Relaxed structures: Ni(001) on La2SiO5(−101) (X1 oxyorthosilicate structure)

The metal film is strained to fit the substrate, and the learned potential PET-MAD placed it. DFT then relaxed the substrate's upper half and the film's two nearest planes, with the rest of the film rigid.

The substrate's slab alone (16 La, 40 O and 8 Si atoms), relaxed in r2SCAN+rVV10:
64
Lattice="0 7.4629 0 -9.7047 0 0 0 0 29.5556" pbc="T T F"
O -1.15 0.617 5.5
O -4.599 3.894 5.761
O -7.136 2.738 5.928
O -2.465 5.598 6.047
O -7.154 6.543 6.165
La -8.573 0.905 6.425
La -2.511 2.685 6.361
Si -1.699 6.926 6.542
Si -5.698 3.066 6.633
La -4.842 6.151 6.825
La -8.412 4.7 6.858
O -0.263 2.878 7.126
O -4.922 1.775 7.206
O -0.341 6.518 7.402
O -2.771 0.322 7.454
O -6.142 4.211 7.765
O -2.663 3.203 8.635
O -8.469 0.986 8.927
O -6.057 7.144 8.937
O -3.936 5.603 9.116
O -8.627 4.664 9.195
La -3.975 1.091 9.443
La -0.358 2.798 9.576
Si -3.194 4.317 9.734
Si -7.126 0.577 9.789
La -0.274 6.537 9.946
La -6.351 4.889 10.086
O -1.666 0.945 10.34
O -6.379 1.868 10.385
O -4.241 3.455 10.637
O -1.83 4.703 10.556
O -7.688 6.955 10.896
O -4.089 0.476 11.825
O -7.572 3.997 12.092
O -0.278 2.757 12.171
O -5.435 5.586 12.337
O -0.44 6.51 12.378
La -5.459 2.565 12.633
La -1.827 0.919 12.777
Si -4.678 6.872 12.933
Si -8.62 3.138 12.997
La -1.748 4.66 13.149
La -7.837 6.366 13.277
O -3.185 2.792 13.524
O -7.882 1.849 13.611
O -5.749 0.316 13.773
O -3.345 6.458 13.808
O -9.149 4.252 14.097
O -5.667 3.244 14.95
O -1.767 0.939 15.321
O -9.047 7.122 15.27
O -6.887 5.681 15.511
O -1.838 4.575 15.602
La -6.971 1.304 15.895
La -3.399 2.756 15.861
Si -6.112 4.388 16.082
Si -0.411 0.525 16.181
La -3.242 6.553 16.301
La -9.305 4.769 16.373
O -4.661 0.915 16.554
O -9.342 1.847 16.677
O -4.676 4.715 16.789
O -7.208 3.557 16.953
O -0.965 6.842 17.226

The strained film alone (48 Ni atoms), relaxed in r2SCAN+rVV10:
48
Lattice="0 7.4629 0 -9.7047 0 0 0 0 29.5556" pbc="T T F"
Ni -8.683 1.023 19.349
Ni -6.257 1.023 19.349
Ni -3.831 1.023 19.349
Ni -1.404 1.023 19.349
Ni -8.683 3.511 19.349
Ni -6.257 3.511 19.349
Ni -3.831 3.511 19.349
Ni -1.404 3.511 19.349
Ni -8.683 5.998 19.349
Ni -6.257 5.998 19.349
Ni -3.831 5.998 19.349
Ni -1.404 5.998 19.349
Ni -7.47 2.267 21.015
Ni -5.044 2.267 21.015
Ni -2.617 2.267 21.015
Ni -0.191 2.267 21.015
Ni -7.47 4.755 21.015
Ni -5.044 4.755 21.015
Ni -2.617 4.755 21.015
Ni -0.191 4.755 21.015
Ni -7.47 7.242 21.015
Ni -5.044 7.242 21.015
Ni -2.617 7.242 21.015
Ni -0.191 7.242 21.015
Ni -8.684 1.022 22.777
Ni -6.257 1.022 22.777
Ni -3.831 1.022 22.777
Ni -1.405 1.022 22.777
Ni -8.684 3.51 22.777
Ni -6.257 3.51 22.777
Ni -3.831 3.51 22.777
Ni -1.405 3.51 22.777
Ni -8.684 5.997 22.777
Ni -6.257 5.997 22.777
Ni -3.831 5.997 22.777
Ni -1.405 5.997 22.777
Ni -7.471 2.266 24.51
Ni -5.044 2.266 24.51
Ni -2.618 2.266 24.51
Ni -0.192 2.266 24.51
Ni -7.471 4.754 24.51
Ni -5.044 4.754 24.51
Ni -2.618 4.754 24.51
Ni -0.192 4.754 24.51
Ni -7.471 7.241 24.51
Ni -5.044 7.241 24.51
Ni -2.618 7.241 24.51
Ni -0.192 7.241 24.51
